Relaxed structures: I41/amd ZrSiO4(110) on Fm-3m MgO(100)

2 cells of ZrSiO4(110) on 6 of MgO(100), with [001] along [011]; the film is strained by −1.2% and −5.0% in the plane and +4.0% along its normal. The learned potential PET-MAD placed the film on the substrate, for up to three pairs of terminations. DFT then relaxed up to 6 Å on each side of the interface, with the rest of the substrate held and the rest of the film rigid, and the same atoms of each slab alone.

The strained slab of I41/amd ZrSiO4(110) alone (64 O, 16 Si and 16 Zr atoms), relaxed in r2SCAN+rVV10:
96
Lattice="5.9181 0 0 0 8.8772 0 0 0 32" pbc="T T F"
O 3.157 2.101 6.547
O 0.198 6.539 6.547
O 5.725 0.842 6.553
O 2.766 5.281 6.553
Si 4.442 1.476 7.349
Si 1.483 5.915 7.349
Zr 1.482 1.477 7.578
Zr 4.442 5.915 7.578
O 3.465 0.549 8.321
O 5.42 2.414 8.31
O 0.506 4.988 8.321
O 2.461 6.853 8.31
O 1.063 0.129 9.082
O 1.902 2.83 9.077
O 4.022 4.568 9.082
O 4.861 7.268 9.077
Zr 0.003 3.696 9.914
Si 2.962 3.696 9.94
Si 0.003 8.135 9.94
Zr 2.962 8.135 9.914
O 4.858 0.09 10.813
O 4.025 2.859 10.809
O 1.899 4.529 10.813
O 1.066 7.298 10.809
O 2.543 0.642 11.471
O 0.422 2.309 11.468
O 5.502 5.08 11.471
O 3.381 6.747 11.468
Si 1.482 1.476 12.356
Zr 4.441 1.477 12.353
Zr 1.482 5.916 12.353
Si 4.441 5.915 12.356
O 0.417 0.647 13.242
O 2.545 2.307 13.241
O 3.377 5.086 13.242
O 5.504 6.746 13.241
O 4.026 0.087 13.898
O 4.857 2.867 13.897
O 1.067 4.526 13.898
O 1.898 7.305 13.897
Si 0.003 3.695 14.784
Zr 2.963 3.698 14.786
Zr 0.004 8.136 14.786
Si 2.962 8.134 14.784
O 1.9 0.081 15.675
O 1.065 2.87 15.673
O 4.859 4.519 15.675
O 4.024 7.308 15.673
O 5.504 0.651 16.326
O 3.379 2.299 16.325
O 2.545 5.09 16.326
O 0.42 6.738 16.325
Zr 1.482 1.477 17.213
Si 4.441 1.476 17.216
Si 1.482 5.915 17.216
Zr 4.441 5.916 17.213
O 3.377 0.647 18.102
O 5.504 2.307 18.102
O 0.417 5.086 18.102
O 2.545 6.746 18.102
O 1.067 0.087 18.758
O 1.898 2.867 18.757
O 4.026 4.526 18.758
O 4.857 7.305 18.757
Zr 0.004 3.698 19.646
Si 2.962 3.695 19.644
Si 0.003 8.134 19.644
Zr 2.963 8.136 19.646
O 4.861 0.086 20.532
O 4.023 2.864 20.53
O 1.902 4.525 20.532
O 1.064 7.302 20.53
O 2.547 0.644 21.188
O 0.418 2.307 21.186
O 5.506 5.083 21.188
O 3.377 6.746 21.186
Si 1.483 1.477 22.057
Zr 4.443 1.478 22.087
Zr 1.483 5.917 22.087
Si 4.442 5.916 22.057
O 0.428 0.607 22.923
O 2.538 2.353 22.917
O 3.387 5.046 22.923
O 5.497 6.792 22.917
O 3.937 0.197 23.686
O 4.95 2.763 23.681
O 0.978 4.636 23.686
O 1.991 7.202 23.681
Zr 2.966 3.696 24.414
Zr 0.007 8.134 24.414
Si 0.006 3.697 24.655
Si 2.965 8.135 24.655
O 1.293 3.079 25.458
O 4.637 4.305 25.464
O 4.252 7.518 25.458
O 1.678 8.744 25.464
